Relaxed structures from a DFT study of Al on Si's site at the C core of the basal 90° Shockley partial in SiC (P63mc)

They can include metastable forms and reference structures, such as a clean host or a free molecule. Learned potentials proposed many of the starting structures, and made any amorphous part.

The defect in the dipole's cell (AlC448Si447, net moment 1 μB), relaxed in r2SCAN:
896
Lattice="19.5527 -20.1928 -1.5565 17.7566 20.1928 1.5522 0 0 12.3107" pbc="T T T"
C 8.889 -5.504 -0.064
C 17.573 -17.964 -0.013
Si 19.368 -17.341 -0.009
C 19.452 -15.448 -0.01
Si 15.94 -14.792 -0.011
Si 21.244 -14.824 -0.012
C 15.969 -12.904 -0.012
C 21.282 -12.921 -0.013
Si 14.207 -12.271 -0.012
Si 19.513 -12.287 -0.012
Si 24.855 -12.313 -0.02
C 14.204 -10.401 -0.013
C 19.52 -10.395 -0.012
C 24.865 -10.398 -0.015
Si 12.429 -9.787 -0.014
Si 17.743 -9.764 -0.011
Si 23.085 -9.758 -0.012
Si 28.434 -9.764 -0.016
C 12.412 -7.916 -0.019
C 17.721 -7.872 -0.01
C 23.076 -7.845 -0.01
C 28.441 -7.83 -0.009
Si 8.883 -7.35 -0.036
Si 14.171 -7.279 -0.012
Si 19.49 -7.241 -0.009
Si 24.858 -7.202 -0.009
Si 30.234 -7.21 -0.017
C 14.131 -5.405 -0.009
C 19.438 -5.351 -0.007
C 24.83 -5.287 -0.003
C 30.259 -5.288 -0.021
Si 10.644 -4.883 -0.02
Si 5.407 -4.812 -0.021
Si 15.874 -4.747 -0.006
Si 21.201 -4.708 -0.009
Si 32.08 -4.693 -0.012
Si 26.618 -4.625 0.029
C 10.653 -3.056 -0.01
C 5.485 -2.929 -0.018
C 15.777 -2.858 0.002
C 21.09 -2.811 -0.011
C 32.159 -2.784 -0.016
Si 13.99 -2.251 0.004
Si 3.787 -2.238 0.011
Si 19.267 -2.198 -0.005
Si 24.648 -2.124 0.012
Si 30.374 -2.115 -0.028
C 13.794 -0.372 0.031
C 19.064 -0.313 -0.002
C 36 -0.304 -0.004
C 26.566 -2.685 0.086
C 4.044 -0.347 0.072
Si 5.925 0.244 0.12
Si 11.999 0.24 0.085
Si 27.183 0.545 0.353
Si 9.408 0.207 1.198
C 8.07 -3.028 1.361
Si 25.071 0.537 1.417
C 8.971 2.095 1.408
C 20.224 -17.98 1.534
Si 22.036 -17.362 1.537
C 22.116 -15.465 1.529
C 16.803 -15.431 1.527
Si 23.921 -14.853 1.521
Si 18.584 -14.806 1.527
C 13.326 -12.882 1.528
C 18.622 -12.911 1.526
C 23.952 -12.939 1.521
Si 16.857 -12.279 1.526
Si 22.179 -12.296 1.525
C 11.549 -10.41 1.526
C 16.859 -10.397 1.527
C 22.19 -10.394 1.527
C 27.54 -10.409 1.522
Si 9.773 -9.804 1.523
Si 15.085 -9.774 1.527
Si 20.409 -9.762 1.528
Si 25.761 -9.758 1.524
C 9.765 -7.943 1.511
C 15.063 -7.892 1.525
C 20.391 -7.862 1.529
C 25.762 -7.832 1.529
Si 11.529 -7.322 1.525
Si 16.824 -7.255 1.529
Si 22.167 -7.228 1.529
Si 27.549 -7.193 1.534
C 6.256 -5.457 1.515
C 11.509 -5.464 1.529
C 16.774 -5.371 1.532
C 22.12 -5.331 1.531
C 27.556 -5.269 1.545
Si 8.029 -4.874 1.456
Si 13.241 -4.784 1.53
Si 18.527 -4.726 1.532
Si 23.892 -4.68 1.533
Si 29.382 -4.661 1.532
C 2.884 -2.872 1.542
C 13.168 -2.897 1.542
C 18.417 -2.833 1.535
C 23.78 -2.782 1.535
C 29.451 -2.759 1.533
Si 6.372 -2.357 1.525
Si 11.393 -2.309 1.527
Si 16.611 -2.215 1.542
Si 21.94 -2.178 1.533
Si 33.113 -2.177 1.528
C 21.703 -0.293 1.53
C 33.349 -0.281 1.505
Si 19.896 0.33 1.54
Si 35.158 0.339 1.527
Si 29.928 0.402 1.518
C 19.732 2.221 1.542
Si 10.775 2.748 1.51
Si 5.176 2.795 1.545
Si 21.47 2.868 1.54
Si 31.859 2.899 1.543
C 5.246 4.697 1.536
C 10.691 4.66 1.529
C 16.074 4.714 1.543
C 21.4 4.75 1.545
C 31.92 4.781 1.542
Si 7.061 5.303 1.503
Si 12.47 5.312 1.535
Si 17.839 5.356 1.543
Si 28.427 5.463 1.547
C 7.076 7.23 1.527
C 12.445 7.229 1.54
C 17.801 7.252 1.543
C 23.121 7.283 1.546
C 28.427 7.323 1.542
Si 10.654 7.855 1.538
Si 16.013 7.868 1.542
Si 21.342 7.889 1.544
Si 26.652 7.92 1.547
C 10.659 9.777 1.543
C 16.008 9.766 1.544
C 21.33 9.765 1.542
C 26.644 9.777 1.538
Si 14.229 10.402 1.544
Si 19.557 10.396 1.543
Si 24.867 10.386 1.539
C 14.251 12.311 1.547
C 19.571 12.287 1.544
C 24.866 12.251 1.535
Si 16.04 12.929 1.547
Si 21.347 12.899 1.542
C 16.094 14.825 1.549
C 21.387 14.78 1.543
Si 17.891 15.449 1.549
Si 27.657 -2.104 1.6
C 11.153 -0.432 1.598
C 1.336 -0.317 1.552
C 16.402 -0.332 1.56
Si 3.148 0.303 1.568
Si 14.576 0.289 1.584
C 3.342 2.194 1.553
C 14.409 2.18 1.56
C 30.082 2.29 1.556
C 24.918 2.383 1.551
Si 16.163 2.822 1.551
Si 26.665 2.998 1.598
C 26.667 4.847 1.571
Si 23.147 5.407 1.55
C 17.999 17.346 1.555
Si 16.253 17.993 1.552
C 28.154 -0.242 1.717
C 6.74 -0.523 1.757
C 8.275 -0.526 2.469
Si 8.807 -2.355 2.904
Si 8.882 -7.338 3.045
C 8.877 -5.481 3.02
Si 10.617 -4.83 3.049
Si 24.684 -2.126 3.044
C 24.414 -0.24 3.002
C 30.798 -0.25 3.017
Si 7.949 2.717 2.965
C 7.955 4.641 3.025
C 17.568 -17.964 3.065
Si 19.363 -17.339 3.069
C 19.449 -15.447 3.066
Si 15.95 -14.779 3.067
Si 21.241 -14.822 3.065
C 15.976 -12.897 3.067
C 21.28 -12.92 3.064
Si 14.209 -12.274 3.068
Si 19.511 -12.287 3.066
Si 24.856 -12.315 3.057
C 14.207 -10.403 3.066
C 19.519 -10.395 3.067
C 24.867 -10.4 3.063
Si 12.432 -9.792 3.064
Si 17.742 -9.765 3.067
Si 23.085 -9.759 3.065
Si 28.434 -9.765 3.064
C 12.418 -7.926 3.059
C 17.72 -7.874 3.068
C 23.076 -7.846 3.068
C 28.442 -7.831 3.073
Si 14.173 -7.281 3.063
Si 19.489 -7.242 3.068
Si 24.859 -7.204 3.068
Si 30.234 -7.21 3.075
C 14.134 -5.406 3.064
C 19.436 -5.352 3.071
C 24.832 -5.29 3.069
C 30.26 -5.288 3.083
Si 5.409 -4.817 3.065
Si 15.873 -4.744 3.071
Si 21.2 -4.71 3.07
Si 32.086 -4.699 3.074
Si 26.621 -4.627 3.074
C 5.493 -2.941 3.072
C 10.573 -2.941 3.057
C 15.772 -2.853 3.078
C 21.085 -2.816 3.071
C 32.176 -2.8 3.079
C 26.573 -2.689 3.075
Si 3.784 -2.247 3.08
Si 13.978 -2.245 3.085
Si 19.265 -2.2 3.075
Si 30.406 -2.12 3.07
C 13.704 -0.366 3.141
C 3.968 -0.35 3.11
C 19.058 -0.315 3.075
C 35.993 -0.302 3.076
Si 5.766 0.242 3.145
Si 0.501 0.322 3.094
Si 17.252 0.313 3.087
Si 22.552 0.362 3.05
Si 32.558 0.367 3.055
C 6.065 2.131 3.066
C 11.665 2.119 3.099
C 17.084 2.205 3.086
C 22.361 2.247 3.081
C 32.704 2.257 3.077
C 27.528 2.376 3.144
Si 13.457 2.779 3.09
Si 18.831 2.845 3.081
Si 24.072 2.934 3.101
Si 34.484 2.874 3.077
Si 29.279 3.003 3.09
C 13.38 4.681 3.08
C 18.747 4.731 3.081
C 24.034 4.801 3.099
C 29.3 4.851 3.082
Si 9.764 5.274 3.06
Si 15.157 5.333 3.082
Si 20.501 5.376 3.082
Si 25.783 5.449 3.105
Si 31.071 5.44 3.081
C 9.759 7.208 3.075
C 15.124 7.239 3.082
C 20.466 7.263 3.082
C 25.771 7.312 3.089
Si 7.979 7.858 3.068
Si 13.332 7.857 3.08
Si 18.683 7.879 3.082
Si 23.994 7.906 3.085
Si 29.311 7.923 3.081
C 13.333 9.768 3.083
C 18.673 9.766 3.082
C 23.984 9.77 3.079
Si 11.554 10.417 3.081
Si 16.898 10.398 3.082
Si 22.211 10.392 3.081
C 11.568 12.345 3.085
C 16.918 12.298 3.084
C 22.217 12.27 3.08
Si 13.366 12.949 3.084
Si 18.699 12.918 3.084
Si 23.99 12.87 3.073
C 18.751 14.808 3.087
C 13.409 14.853 3.086
Si 20.538 15.428 3.085
Si 15.221 15.466 3.087
C 15.323 17.367 3.089
Si 18.908 17.979 3.095
Si 11.818 0.221 3.188
Si 27.865 0.569 3.429
Si 8.341 0.215 4.292
C 8.056 -3.007 4.495
Si 29.98 0.542 4.487
C 8.795 2.081 4.502
C 20.221 -17.978 4.605
Si 22.032 -17.359 4.608
C 22.115 -15.464 4.602
C 16.802 -15.433 4.606
Si 23.92 -14.85 4.596
Si 18.584 -14.808 4.607
C 13.323 -12.888 4.606
C 18.621 -12.912 4.606
C 23.951 -12.938 4.596
Si 16.857 -12.279 4.606
Si 22.179 -12.296 4.602
C 11.55 -10.41 4.603
C 16.859 -10.397 4.606
C 22.19 -10.394 4.604
C 27.539 -10.41 4.599
Si 9.773 -9.806 4.598
Si 15.084 -9.772 4.605
Si 20.41 -9.761 4.605
Si 25.761 -9.758 4.603
C 9.766 -7.945 4.583
C 15.062 -7.89 4.604
C 20.393 -7.86 4.607
C 25.76 -7.831 4.607
Si 11.528 -7.32 4.589
Si 16.824 -7.254 4.606
Si 22.17 -7.225 4.607
Si 27.544 -7.184 4.612
C 6.256 -5.463 4.597
C 11.508 -5.46 4.582
C 16.773 -5.371 4.609
C 22.127 -5.325 4.608
C 27.534 -5.245 4.624
Si 8.02 -4.866 4.556
Si 13.247 -4.795 4.604
Si 18.526 -4.726 4.61
Si 23.903 -4.673 4.607
Si 29.338 -4.612 4.609
C 2.887 -2.865 4.621
C 13.182 -2.918 4.614
C 18.414 -2.834 4.613
C 23.814 -2.766 4.6
C 29.334 -2.632 4.605
Si 11.413 -2.363 4.627
Si 6.376 -2.297 4.608
Si 16.611 -2.215 4.617
Si 21.952 -2.176 4.604
Si 33.124 -2.177 4.609
C 1.353 -0.317 4.641
C 16.412 -0.331 4.625
C 21.707 -0.294 4.584
C 33.351 -0.282 4.606
Si 14.596 0.289 4.642
Si 19.897 0.33 4.605
Si 35.156 0.339 4.617
Si 25.118 0.393 4.595
C 3.362 2.189 4.634
C 14.406 2.18 4.625
C 19.731 2.22 4.618
C 24.962 2.286 4.63
C 30.136 2.388 4.621
Si 10.689 2.682 4.601
Si 5.203 2.781 4.627
Si 16.166 2.824 4.622
Si 21.466 2.868 4.618
Si 31.892 2.94 4.618
C 10.656 4.62 4.611
C 5.254 4.687 4.614
C 16.077 4.714 4.62
C 21.398 4.752 4.621
C 26.665 4.835 4.647
C 31.938 4.809 4.619
Si 7.068 5.29 4.587
Si 12.453 5.291 4.617
Si 17.841 5.357 4.62
Si 23.142 5.419 4.626
Si 28.427 5.452 4.63
C 7.08 7.221 4.604
C 12.437 7.216 4.618
C 17.802 7.252 4.621
C 23.117 7.291 4.624
C 28.427 7.317 4.622
Si 10.652 7.85 4.614
Si 16.013 7.869 4.62
Si 21.34 7.892 4.622
Si 26.652 7.918 4.625
C 10.658 9.774 4.618
C 16.008 9.766 4.621
C 21.328 9.767 4.62
C 26.644 9.775 4.615
Si 14.229 10.403 4.621
Si 19.557 10.397 4.621
Si 24.868 10.387 4.617
C 14.251 12.313 4.623
C 19.571 12.287 4.622
C 24.867 12.255 4.612
Si 16.04 12.929 4.623
Si 21.346 12.899 4.62
C 16.093 14.826 4.625
C 21.387 14.779 4.621
Si 17.891 15.451 4.626
C 17.999 17.349 4.633
Si 16.25 17.994 4.63
Si 27.385 -2.075 4.667
C 6.591 -0.403 4.688
Si 3.178 0.299 4.667
Si 26.668 2.979 4.671
C 11.025 -0.537 4.837
C 26.896 -0.235 4.78
C 9.481 -0.557 5.512
Si 8.974 -2.384 5.97
C 17.572 -17.964 6.142
Si 19.368 -17.341 6.146
C 19.452 -15.449 6.145
Si 15.94 -14.792 6.144
Si 21.244 -14.824 6.143
C 15.969 -12.904 6.144
C 21.282 -12.921 6.142
Si 14.207 -12.272 6.143
Si 19.513 -12.287 6.143
Si 24.854 -12.313 6.135
C 14.204 -10.401 6.143
C 19.52 -10.395 6.144
C 24.865 -10.398 6.141
Si 12.429 -9.787 6.141
Si 17.743 -9.764 6.144
Si 23.085 -9.758 6.143
Si 28.434 -9.764 6.139
C 12.412 -7.916 6.136
C 17.721 -7.872 6.145
C 23.076 -7.845 6.146
C 28.441 -7.83 6.146
Si 8.883 -7.351 6.12
Si 14.171 -7.28 6.143
Si 19.49 -7.241 6.146
Si 24.858 -7.202 6.147
Si 30.234 -7.21 6.138
C 8.889 -5.505 6.092
C 14.13 -5.405 6.147
C 19.438 -5.351 6.148
C 30.259 -5.288 6.134
Si 10.644 -4.886 6.136
Si 5.408 -4.811 6.134
Si 15.874 -4.746 6.149
Si 21.201 -4.708 6.147
Si 32.08 -4.693 6.144
C 10.652 -3.059 6.146
C 5.487 -2.927 6.136
C 21.09 -2.811 6.145
C 32.159 -2.784 6.139
Si 30.374 -2.115 6.127
C 24.256 -0.261 6.106
C 30.639 -0.219 6.081
Si 22.496 0.356 6.133
Si 32.5 0.374 6.127
C 11.691 2.121 6.133
Si 7.958 2.72 6.094
C 7.958 4.644 6.126
Si 9.764 5.277 6.15
Si 7.979 7.858 6.147
C 24.83 -5.287 6.152
Si 26.618 -4.625 6.184
C 15.775 -2.857 6.157
C 26.566 -2.685 6.241
Si 13.987 -2.251 6.16
Si 3.788 -2.237 6.166
Si 19.267 -2.198 6.15
Si 24.649 -2.124 6.167
C 13.788 -0.366 6.184
C 4.049 -0.346 6.226
C 19.064 -0.313 6.153
C 36 -0.303 6.15
Si 11.988 0.231 6.228
Si 0.495 0.324 6.167
Si 17.245 0.313 6.167
C 6.094 2.14 6.182
C 17.081 2.204 6.161
C 22.353 2.247 6.153
C 32.694 2.257 6.155
C 27.516 2.356 6.222
Si 13.468 2.791 6.156
Si 18.83 2.842 6.158
Si 24.068 2.937 6.153
Si 34.481 2.871 6.158
Si 29.27 2.955 6.175
C 13.385 4.688 6.157
C 18.746 4.73 6.16
C 24.032 4.802 6.159
C 29.294 4.822 6.167
Si 15.16 5.336 6.158
Si 20.501 5.375 6.16
Si 25.783 5.447 6.179
Si 31.065 5.43 6.159
C 9.759 7.211 6.152
C 15.126 7.24 6.158
C 20.466 7.262 6.16
C 25.771 7.31 6.166
Si 13.333 7.856 6.157
Si 18.683 7.878 6.16
Si 23.994 7.906 6.162
Si 29.311 7.924 6.159
C 13.335 9.766 6.158
C 18.673 9.766 6.16
C 23.984 9.77 6.157
Si 11.556 10.413 6.158
Si 16.898 10.398 6.16
Si 22.211 10.391 6.158
C 11.574 12.334 6.162
C 16.918 12.299 6.162
C 22.217 12.27 6.158
Si 13.369 12.947 6.163
Si 18.699 12.918 6.161
Si 23.991 12.867 6.152
C 13.415 14.849 6.167
C 18.751 14.809 6.164
Si 20.539 15.431 6.163
Si 15.224 15.465 6.166
C 15.329 17.365 6.169
Si 18.911 17.98 6.175
Si 5.932 0.244 6.278
Si 27.183 0.545 6.508
Si 9.404 0.206 7.364
C 8.069 -3.029 7.517
Si 8.029 -4.875 7.612
Si 25.071 0.537 7.573
C 8.968 2.094 7.571
C 20.224 -17.98 7.688
Si 22.036 -17.363 7.69
C 22.116 -15.466 7.684
C 16.804 -15.431 7.682
Si 23.921 -14.853 7.677
Si 18.585 -14.807 7.682
C 13.326 -12.882 7.683
C 18.622 -12.912 7.682
C 23.952 -12.939 7.676
Si 16.857 -12.279 7.682
Si 22.18 -12.297 7.68
C 11.549 -10.41 7.681
C 16.86 -10.397 7.682
C 22.19 -10.394 7.682
C 27.537 -10.404 7.677
Si 9.773 -9.804 7.678
Si 15.085 -9.774 7.682
Si 20.409 -9.762 7.683
Si 25.76 -9.756 7.68
C 9.765 -7.942 7.666
C 15.063 -7.893 7.681
C 20.391 -7.862 7.685
C 25.761 -7.831 7.684
Si 11.529 -7.322 7.681
Si 16.824 -7.255 7.684
Si 22.167 -7.228 7.685
Si 27.548 -7.193 7.689
C 6.255 -5.457 7.67
C 11.509 -5.464 7.685
C 16.774 -5.371 7.687
C 22.12 -5.331 7.687
C 27.556 -5.268 7.7
Si 13.241 -4.784 7.685
Si 18.527 -4.726 7.687
Si 23.892 -4.68 7.688
Si 29.383 -4.661 7.687
C 2.883 -2.872 7.696
C 13.168 -2.897 7.697
C 18.416 -2.833 7.69
C 23.78 -2.782 7.69
C 29.451 -2.759 7.688
Si 6.371 -2.358 7.681
Si 11.393 -2.309 7.682
Si 16.611 -2.215 7.697
Si 21.94 -2.178 7.688
Si 33.113 -2.177 7.683
C 11.153 -0.431 7.745
C 1.336 -0.317 7.705
C 16.401 -0.331 7.713
C 21.703 -0.293 7.685
C 33.349 -0.281 7.66
Si 3.147 0.303 7.721
Si 14.575 0.29 7.739
Si 19.896 0.33 7.695
Si 35.158 0.338 7.682
Si 29.928 0.402 7.674
C 3.339 2.194 7.701
C 14.405 2.181 7.7
C 19.732 2.221 7.698
C 30.083 2.29 7.711
C 24.918 2.383 7.707
Si 10.772 2.747 7.681
Si 5.171 2.795 7.695
Si 16.161 2.822 7.698
Si 21.47 2.868 7.696
Si 31.859 2.899 7.698
C 5.245 4.697 7.688
C 10.69 4.66 7.688
C 16.074 4.714 7.698
C 21.4 4.75 7.7
C 26.667 4.847 7.727
C 31.92 4.781 7.698
Si 7.06 5.303 7.667
Si 12.469 5.312 7.7
Si 17.838 5.356 7.698
Si 23.147 5.407 7.705
Si 28.427 5.463 7.702
C 7.075 7.23 7.681
C 12.444 7.229 7.697
C 17.801 7.252 7.698
C 23.121 7.283 7.702
C 28.427 7.323 7.697
Si 10.653 7.855 7.693
Si 16.012 7.868 7.699
Si 21.342 7.889 7.699
Si 26.652 7.919 7.702
C 10.659 9.777 7.695
C 16.008 9.766 7.699
C 21.33 9.765 7.697
C 26.644 9.777 7.693
Si 14.229 10.402 7.698
Si 19.557 10.396 7.699
Si 24.867 10.385 7.695
C 14.251 12.311 7.701
C 19.571 12.287 7.699
C 24.866 12.25 7.69
Si 16.04 12.929 7.701
Si 21.347 12.899 7.697
C 16.094 14.825 7.704
C 21.388 14.78 7.698
Si 17.891 15.449 7.704
C 17.999 17.347 7.71
Si 16.253 17.993 7.707
Si 27.657 -2.104 7.756
Si 26.665 2.998 7.753
C 6.738 -0.524 7.912
C 28.154 -0.242 7.872
C 8.27 -0.529 8.629
Si 8.805 -2.352 9.061
Si 7.923 2.708 9.134
C 17.569 -17.964 9.221
Si 19.365 -17.34 9.224
C 19.449 -15.448 9.222
Si 15.95 -14.779 9.222
Si 21.242 -14.823 9.221
C 15.976 -12.897 9.222
C 21.281 -12.92 9.219
Si 14.209 -12.274 9.223
Si 19.512 -12.287 9.221
Si 24.858 -12.315 9.213
C 14.207 -10.403 9.222
C 19.52 -10.396 9.222
C 24.866 -10.399 9.219
Si 12.432 -9.792 9.219
Si 17.742 -9.766 9.222
Si 23.085 -9.759 9.221
Si 28.433 -9.763 9.219
C 12.418 -7.926 9.215
C 17.72 -7.874 9.223
C 23.076 -7.845 9.223
C 28.441 -7.829 9.229
Si 8.882 -7.337 9.2
Si 14.173 -7.28 9.218
Si 19.489 -7.242 9.224
Si 24.858 -7.203 9.223
Si 30.234 -7.21 9.23
C 8.878 -5.48 9.175
C 14.134 -5.406 9.22
C 19.436 -5.352 9.226
C 24.832 -5.289 9.224
C 30.261 -5.288 9.239
Si 5.408 -4.818 9.219
Si 10.617 -4.826 9.206
Si 15.874 -4.745 9.226
Si 21.2 -4.71 9.226
Si 32.086 -4.7 9.23
Si 26.621 -4.627 9.229
C 5.491 -2.943 9.226
C 10.573 -2.936 9.213
C 15.774 -2.854 9.233
C 21.085 -2.816 9.226
C 32.176 -2.8 9.234
C 26.573 -2.689 9.23
Si 3.782 -2.248 9.235
Si 13.98 -2.244 9.241
Si 19.265 -2.2 9.23
Si 24.683 -2.126 9.2
Si 30.406 -2.12 9.226
C 19.057 -0.315 9.229
C 35.993 -0.302 9.231
C 24.414 -0.24 9.158
C 30.799 -0.25 9.172
Si 0.5 0.322 9.248
Si 17.25 0.313 9.242
Si 22.551 0.363 9.206
Si 32.558 0.367 9.211
C 6.038 2.13 9.21
C 11.716 2.096 9.175
C 17.079 2.205 9.238
C 22.36 2.247 9.236
C 32.705 2.257 9.232
Si 13.449 2.774 9.237
Si 18.827 2.844 9.235
Si 34.485 2.874 9.232
Si 29.279 3.003 9.245
C 7.953 4.641 9.182
C 13.381 4.683 9.237
C 18.746 4.731 9.236
C 29.3 4.851 9.237
Si 9.768 5.285 9.233
Si 15.153 5.333 9.238
Si 20.501 5.375 9.238
Si 31.071 5.44 9.236
C 9.753 7.223 9.222
C 15.125 7.24 9.237
C 20.466 7.263 9.238
C 25.771 7.312 9.245
Si 7.979 7.863 9.223
Si 13.334 7.862 9.239
Si 18.683 7.878 9.237
Si 23.994 7.906 9.24
Si 29.311 7.923 9.237
C 13.334 9.772 9.237
C 18.673 9.766 9.237
C 23.984 9.77 9.235
Si 11.553 10.417 9.237
Si 16.898 10.398 9.238
Si 22.211 10.392 9.236
C 11.568 12.346 9.24
C 16.918 12.298 9.239
C 22.216 12.27 9.235
Si 13.366 12.949 9.239
Si 18.699 12.918 9.239
Si 23.99 12.87 9.228
C 18.751 14.808 9.242
C 13.409 14.853 9.241
Si 20.538 15.427 9.239
Si 15.221 15.466 9.242
C 15.323 17.367 9.244
Si 18.908 17.979 9.249
C 3.962 -0.352 9.263
C 13.71 -0.371 9.293
Si 5.758 0.241 9.299
Si 11.83 0.238 9.33
C 27.528 2.376 9.3
Si 24.071 2.934 9.257
C 24.034 4.801 9.254
Si 25.783 5.449 9.26
Si 27.865 0.569 9.584
Si 8.318 0.219 10.456
Si 29.98 0.542 10.642
C 9.766 -7.945 10.739
Si 11.528 -7.319 10.744
C 11.508 -5.458 10.737
Si 8.02 -4.865 10.711
C 8.053 -3.007 10.651
C 21.706 -0.294 10.739
C 8.696 2.047 10.656
Si 7.069 5.29 10.743
C 20.222 -17.978 10.763
Si 22.034 -17.36 10.766
C 22.116 -15.464 10.758
C 16.802 -15.434 10.761
Si 23.921 -14.852 10.751
Si 18.584 -14.808 10.762
C 13.323 -12.888 10.762
C 18.622 -12.912 10.761
C 23.952 -12.939 10.752
Si 16.857 -12.279 10.762
Si 22.18 -12.297 10.757
C 11.55 -10.41 10.758
C 16.859 -10.397 10.762
C 22.19 -10.394 10.76
C 27.536 -10.405 10.755
Si 9.773 -9.805 10.753
Si 15.085 -9.772 10.76
Si 20.41 -9.761 10.761
Si 25.761 -9.756 10.758
C 15.062 -7.89 10.759
C 20.393 -7.86 10.762
C 25.759 -7.829 10.763
Si 16.824 -7.255 10.762
Si 22.17 -7.225 10.762
Si 27.544 -7.184 10.767
C 6.256 -5.463 10.752
C 16.773 -5.371 10.764
C 22.127 -5.325 10.764
C 27.533 -5.244 10.779
Si 13.247 -4.793 10.759
Si 18.526 -4.726 10.765
Si 23.903 -4.673 10.762
Si 29.338 -4.612 10.764
C 2.886 -2.866 10.776
C 13.183 -2.917 10.769
C 18.415 -2.834 10.769
C 23.814 -2.766 10.755
C 29.334 -2.632 10.761
Si 11.415 -2.352 10.782
Si 6.371 -2.3 10.764
Si 16.612 -2.216 10.773
Si 21.952 -2.176 10.759
Si 33.125 -2.177 10.765
Si 27.385 -2.075 10.823
C 6.575 -0.414 10.842
C 1.35 -0.318 10.796
C 16.413 -0.332 10.78
C 33.351 -0.282 10.762
Si 3.175 0.297 10.822
Si 14.595 0.289 10.797
Si 19.895 0.33 10.76
Si 35.157 0.339 10.772
Si 25.118 0.393 10.75
C 3.356 2.187 10.789
C 14.405 2.179 10.78
C 19.728 2.22 10.773
C 24.961 2.286 10.786
C 30.136 2.388 10.776
Al 10.669 2.667 10.763
Si 5.196 2.779 10.781
Si 16.16 2.823 10.777
Si 21.464 2.868 10.773
Si 31.892 2.94 10.774
Si 26.668 2.979 10.827
C 5.253 4.687 10.77
C 10.657 4.706 10.766
C 16.076 4.714 10.775
C 21.398 4.751 10.776
C 26.665 4.834 10.802
C 31.938 4.809 10.774
Si 12.438 5.301 10.772
Si 17.839 5.356 10.775
Si 23.141 5.419 10.782
Si 28.427 5.452 10.785
C 7.08 7.224 10.759
C 12.445 7.23 10.773
C 17.802 7.252 10.776
C 23.117 7.29 10.779
C 28.427 7.317 10.778
Si 10.653 7.85 10.77
Si 16.013 7.869 10.775
Si 21.339 7.892 10.777
Si 26.652 7.918 10.781
C 10.658 9.777 10.774
C 16.008 9.767 10.776
C 21.328 9.767 10.775
C 26.644 9.775 10.771
Si 14.229 10.404 10.776
Si 19.556 10.397 10.776
Si 24.868 10.387 10.772
C 14.251 12.314 10.778
C 19.57 12.287 10.777
C 24.867 12.255 10.767
Si 16.04 12.93 10.778
Si 21.345 12.898 10.775
C 16.093 14.826 10.78
C 21.386 14.778 10.776
Si 17.89 15.45 10.781
C 17.999 17.349 10.787
Si 16.25 17.994 10.785
C 26.896 -0.235 10.936
C 11.031 -0.526 10.995
C 9.48 -0.554 11.666
Si 8.975 -2.38 12.123
C 30.64 -0.219 12.237
Si 7.944 2.711 12.233
C 24.255 -0.261 12.261
Si 0.495 0.323 12.323
Si 17.243 0.313 12.322
Si 22.495 0.356 12.288
Si 32.5 0.374 12.282
C 6.078 2.139 12.345
C 17.077 2.204 12.319
C 22.352 2.247 12.308
C 32.695 2.257 12.311
Si 13.467 2.786 12.321
Si 18.827 2.842 12.315
Si 24.068 2.937 12.308
Si 34.481 2.871 12.313
Si 29.27 2.955 12.331
C 7.958 4.644 12.279
C 13.386 4.689 12.311
C 18.745 4.729 12.315
C 24.032 4.802 12.314
C 29.294 4.822 12.323
Si 9.768 5.29 12.288
Si 15.156 5.336 12.312
Si 20.501 5.374 12.316
Si 25.783 5.447 12.334
Si 31.065 5.43 12.315
C 9.754 7.226 12.316
C 15.127 7.241 12.314
C 20.466 7.262 12.316
C 25.771 7.31 12.321
Si 7.979 7.863 12.303
Si 13.335 7.861 12.31
Si 18.683 7.878 12.315
Si 23.994 7.906 12.317
Si 29.311 7.924 12.314
C 13.335 9.77 12.315
C 18.673 9.766 12.315
C 23.984 9.77 12.312
Si 11.555 10.413 12.314
Si 16.897 10.398 12.316
Si 22.211 10.391 12.313
C 11.574 12.334 12.318
C 16.918 12.299 12.317
C 22.217 12.269 12.313
Si 13.369 12.946 12.319
Si 18.699 12.918 12.317
Si 23.991 12.867 12.308
C 13.415 14.849 12.322
C 18.751 14.809 12.319
Si 20.538 15.43 12.318
Si 15.224 15.465 12.321
C 15.329 17.365 12.325
Si 18.91 17.979 12.33
C 11.749 2.095 12.37
C 27.516 2.356 12.377
